Relaxed crystal structures

KMnO4 (Pnna), relaxed in HSE06:
{"group": "Pnna", "cell": {"a": 5.986, "b": 8.898, "c": 8.102}, "sites": [["Mn", "4c", 0.25, 0, 0.1839], ["K", "4d", 0.7087, 0.25, 0.25], ["O", "8e", 0.2891, 0.1431, 0.0724], ["O", "8e", 0.0363, 0.0241, 0.2957]]}

KMnO4 (Pnna), relaxed in r2SCAN:
{"group": "Pnna", "cell": {"a": 5.916, "b": 8.701, "c": 7.83}, "sites": [["Mn", "4c", 0.25, 0, 0.1901], ["K", "4d", 0.7025, 0.25, 0.25], ["O", "8e", 0.2985, 0.1468, 0.0738], ["O", "8e", 0.0333, 0.0299, 0.3068]]}

KAgF4 (Cmcm), relaxed in HSE06:
{"group": "Cmcm", "cell": {"a": 5.979, "b": 6.431, "c": 11.342}, "sites": [["K", "4c", 0, 0.382, 0.25], ["Ag", "4a", 0, 0, 0], ["F", "16h", 0.2216, 0.0997, 0.1066]]}

YbBeF4 (Pnna), relaxed in HSE06:
{"group": "Pnna", "cell": {"a": 5.365, "b": 7.719, "c": 7.149}, "sites": [["Be", "4c", 0.25, 0, 0.1777], ["Yb", "4d", 0.694, 0.25, 0.25], ["F", "8e", 0.3163, 0.1627, 0.0602], ["F", "8e", 0.0105, 0.0312, 0.2954]]}

YbBeCl4 (Pnna), relaxed in HSE06:
{"group": "Pnna", "cell": {"a": 6.645, "b": 9.034, "c": 8.996}, "sites": [["Be", "4c", 0.25, 0, 0.1694], ["Yb", "4d", 0.6738, 0.25, 0.25], ["Cl", "8e", 0.3234, 0.1812, 0.0516], ["Cl", "8e", 0.0021, 0.035, 0.3004]]}

NaAgF4 (Pnna), relaxed in r2SCAN:
{"group": "Pnna", "cell": {"a": 10.728, "b": 10.083, "c": 3.2}, "sites": [["Na", "4c", 0.25, 0, 0.4518], ["Ag", "4d", 0.9821, 0.25, 0.25], ["F", "8e", 0.1064, 0.13, 0.0541], ["F", "8e", 0.8552, 0.1299, 0.0584]]}

KAuCl4 (Cmcm), relaxed in HSE06:
{"group": "Cmcm", "cell": {"a": 7.067, "b": 8.401, "c": 13.294}, "sites": [["K", "4c", 0, 0.3357, 0.25], ["Au", "4a", 0, 0, 0], ["Cl", "16h", 0.2295, 0.0853, 0.109]]}

KTlBr4 (Pnna), relaxed in HSE06:
{"group": "Pnna", "cell": {"a": 8.062, "b": 10.792, "c": 10.796}, "sites": [["Tl", "4c", 0.25, 0, 0.1766], ["K", "4d", 0.6807, 0.25, 0.25], ["Br", "8e", 0.3457, 0.1888, 0.0482], ["Br", "8e", -0.0073, 0.0388, 0.3154]]}

RbTlI4 (Pnna), relaxed in HSE06:
{"group": "Pnna", "cell": {"a": 8.804, "b": 11.75, "c": 11.858}, "sites": [["Tl", "4c", 0.25, 0, 0.1775], ["Rb", "4d", 0.6754, 0.25, 0.25], ["I", "8e", 0.3422, 0.1868, 0.0498], ["I", "8e", 1.0005, 0.0421, 0.319]]}

NaRhF4 (Pnna), relaxed in r2SCAN:
{"group": "Pnna", "cell": {"a": 5.619, "b": 12.181, "c": 4.718}, "sites": [["Na", "4c", 0.25, 0, 0.2198], ["Rh", "4d", 0.5571, 0.25, 0.25], ["F", "8e", 0.0523, 0.1053, 0.9278], ["F", "8e", 0.1944, 0.684, 0.0029]]}

RbTlI2Br2 (Pnna), relaxed in HSE06:
{"group": "Pnna", "cell": {"a": 8.33, "b": 11.316, "c": 12.099}, "sites": [["Tl", "4c", 0.25, 0, 0.1764], ["Rb", "4d", 0.6989, 0.25, 0.25], ["I", "8e", 0.3338, 0.1999, 0.0588], ["Br", "8e", -0.001, 0.0326, 0.3039]]}

CsTlI2Br2 (Pnna), relaxed in HSE06:
{"group": "Pnna", "cell": {"a": 8.409, "b": 11.958, "c": 12.432}, "sites": [["Tl", "4c", 0.25, 0, 0.1846], ["Cs", "4d", 0.7066, 0.25, 0.25], ["I", "8e", 0.3101, 0.1933, 0.07], ["Br", "8e", 0.0012, 0.0236, 0.3093]]}

RbTlI2Br2 (Pnna), relaxed in HSE06:
{"group": "Pnna", "cell": {"a": 8.687, "b": 11.603, "c": 11.127}, "sites": [["Tl", "4c", 0.25, 0, 0.1718], ["Rb", "4d", 0.6555, 0.25, 0.25], ["Br", "8e", 0.341, 0.1737, 0.0419], ["I", "8e", 1.0003, 0.0491, 0.3193]]}

RbTlI2Br2 (Pnma), relaxed in HSE06:
{"group": "Pnma", "cell": {"a": 12.095, "b": 8.809, "c": 11.252}, "sites": [["Rb", "4c", 0.2112, 0.25, 0.2162], ["Tl", "4c", 0.0386, 0.25, 0.6711], ["Br", "4c", 0.2087, 0.25, 0.5315], ["Br", "4c", 0.8507, 0.25, 0.5611], ["I", "8d", 0.0477, 0.9936, 0.8158]]}

RbTlI2Br2 (C2/c), relaxed in HSE06:
{"group": "I2/a", "cell": {"a": 7.93, "b": 18.626, "c": 7.623, "beta": 93.41}, "sites": [["Rb", "4e", 0.25, 0.1039, 0], ["Tl", "4e", 0.25, 0.6215, 0], ["I", "8f", 0.0024, 0.6997, 0.1558], ["Br", "8f", 0.0992, 0.5398, 0.7584]]}

RbTlI2Br2 (Ama2), relaxed in HSE06:
{"group": "Ama2", "cell": {"a": 11.749, "b": 12.001, "c": 8.568}, "sites": [["Rb", "4a", 0, 0, 0], ["Tl", "4b", 0.25, 0.1972, 0.4535], ["I", "8c", 0.0459, 0.1869, 0.6103], ["Br", "4b", 0.25, 0.0523, 0.2247], ["Br", "4b", 0.25, 0.3942, 0.3142]]}
